Relaxed structures: I-42d AgInS2(110) on P4mm BaTiO3(110)

1 cell of AgInS2(110) on 2 of BaTiO3(110), with [1-11] along [1-11]; the film is strained by +0.2% and −2.8% in the plane and +1.3% along its normal. The learned potential PET-MAD placed the film on the substrate, for up to three pairs of terminations. DFT then relaxed up to 6 Å on each side of the interface, with the rest of the substrate held and the rest of the film rigid, and the same atoms of each slab alone.

The interface (11 Ag, 14 Ba, 11 In, 42 O, 22 S and 14 Ti atoms), relaxed in r2SCAN+rVV10:
114
Lattice="4.0379 5.6231 0 -4.0379 5.6231 0 0 0 56" pbc="T T F"
O -2.065 7.019 7.009
O 1.973 7.019 7.009
Ba -0.002 5.618 8.031
Ba -0.002 11.241 8.031
O -0.074 2.929 8.192
O -0.074 8.552 8.192
Ti -1.979 8.215 8.273
Ti 2.059 8.215 8.273
O -2.082 4.353 9.516
O 1.956 4.353 9.516
O -2.053 7.079 9.68
O 1.985 7.079 9.68
Ba 0.016 2.79 11.029
Ti -1.935 5.542 10.986
Ti 2.103 5.542 10.986
O -0.091 5.612 10.984
O 3.947 5.612 10.984
Ba 0.016 8.413 11.029
O -2.063 4.217 12.412
O 1.974 4.217 12.412
O -2.064 7.029 12.412
O 1.974 7.029 12.412
Ti -1.951 2.812 13.818
O -0.085 2.812 13.818
Ba -4.025 5.623 13.818
Ba 0.013 5.623 13.818
Ti -1.951 8.435 13.818
O -0.085 8.435 13.818
O -2.063 4.217 15.223
O 1.974 4.217 15.223
O -2.064 7.029 15.223
O 1.974 7.029 15.223
Ba 0.013 2.812 16.629
Ti -1.951 5.623 16.629
O -0.085 5.623 16.629
Ti 2.087 5.623 16.629
O 3.953 5.623 16.629
Ba 0.013 8.435 16.629
O -2.063 4.217 18.035
O 1.974 4.217 18.035
O -2.064 7.029 18.035
O 1.974 7.029 18.035
Ti -1.951 2.812 19.441
O -0.085 2.812 19.441
Ba -4.025 5.623 19.441
Ba 0.013 5.623 19.441
Ti -1.951 8.435 19.441
O -0.085 8.435 19.441
O -2.066 7.073 20.826
O 1.967 7.064 20.835
O -2.059 4.243 20.855
O 1.972 4.246 20.879
Ba 0.006 2.822 22.228
Ba 0.017 8.435 22.233
Ti -1.928 5.57 22.264
Ti 2.095 5.599 22.265
O -0.087 5.653 22.276
O 3.934 5.653 22.26
O -2.077 7.084 23.619
O 1.979 7.109 23.617
O -2.1 4.335 23.666
O 1.974 4.343 23.747
O -0.079 3.059 24.945
Ti -1.994 8.327 24.943
Ti -1.926 2.707 25.015
O -0.1 8.433 25.073
Ba 0.021 11.142 25.137
Ba 0.047 5.732 25.304
O 2.315 7.103 26.313
O -2.451 7.26 26.33
S -1.89 4.298 27.234
In -0.051 2.566 27.461
S 1.872 4.269 27.553
Ag 0.104 8.846 28.092
Ag -2.276 5.319 29.496
S -0.147 1.38 29.613
In 1.837 5.675 29.566
S -0.257 6.967 29.658
S 1.833 4.259 31.61
Ag -0.189 2.767 31.733
In -0.268 8.371 31.7
S -2.29 4.169 31.75
S -0.288 6.997 33.744
S -0.234 1.385 33.843
Ag 1.76 5.512 33.802
In -2.284 5.557 33.796
In -0.263 2.746 35.901
S -2.254 4.195 35.854
Ag -0.258 8.321 35.892
S 1.732 4.186 35.954
S -0.288 1.373 37.953
Ag -2.277 5.512 38.011
In 1.754 5.557 38.005
S -0.234 7.008 38.052
Ag -0.258 2.697 40.101
S 1.784 4.195 40.064
In -0.263 8.369 40.11
S -2.306 4.186 40.163
Ag 1.76 5.512 42.221
In -2.284 5.557 42.214
S -0.288 6.997 42.162
S -0.234 1.385 42.261
In -0.241 2.753 44.304
S -2.23 4.222 44.315
Ag -0.26 8.374 44.267
S 1.719 4.231 44.382
S -0.236 1.261 46.273
In 1.662 5.653 46.422
S -0.388 7.005 46.424
Ag -2.3 5.222 46.703
Ag -0.421 3.115 47.889
In -0.162 8.878 47.98
S 1.749 4.316 48.477
S -2.298 4.208 48.999

The strained slab of I-42d AgInS2(110) alone (11 Ag, 11 In and 22 S atoms), relaxed in r2SCAN+rVV10:
44
Lattice="4.0379 5.6231 0 -4.0379 5.6231 0 0 0 35.84" pbc="T T F"
S -2.278 4.21 6.924
S 1.755 4.31 7.462
In -0.38 3.26 7.946
Ag -0.108 8.734 8.043
Ag -2.278 5.231 9.217
S -0.15 1.389 9.506
In 1.842 5.652 9.513
S -0.298 6.881 9.657
S -2.352 4.225 11.613
S 1.787 4.234 11.555
In -0.296 8.373 11.624
Ag -0.284 2.766 11.652
Ag 1.739 5.51 13.72
In -2.305 5.556 13.713
S -0.309 6.995 13.661
S -0.256 1.383 13.76
In -0.284 2.744 15.818
S -2.275 4.194 15.772
Ag -0.279 8.319 15.809
S 1.711 4.184 15.871
S -0.309 1.372 17.87
Ag -2.299 5.51 17.929
In 1.733 5.556 17.922
S -0.256 7.007 17.969
Ag -0.279 2.696 20.018
S 1.763 4.194 19.981
In -0.284 8.368 20.027
S -2.327 4.184 20.08
Ag 1.739 5.51 22.138
In -2.305 5.556 22.131
S -0.309 6.995 22.079
S -0.256 1.383 22.178
In -0.262 2.752 24.221
S -2.252 4.221 24.232
Ag -0.282 8.373 24.185
S 1.698 4.23 24.299
S -0.258 1.26 26.19
In 1.641 5.651 26.339
S -0.409 7.004 26.341
Ag -2.321 5.221 26.62
Ag -0.442 3.113 27.806
In -0.183 8.877 27.897
S 1.728 4.315 28.394
S -2.319 4.206 28.916
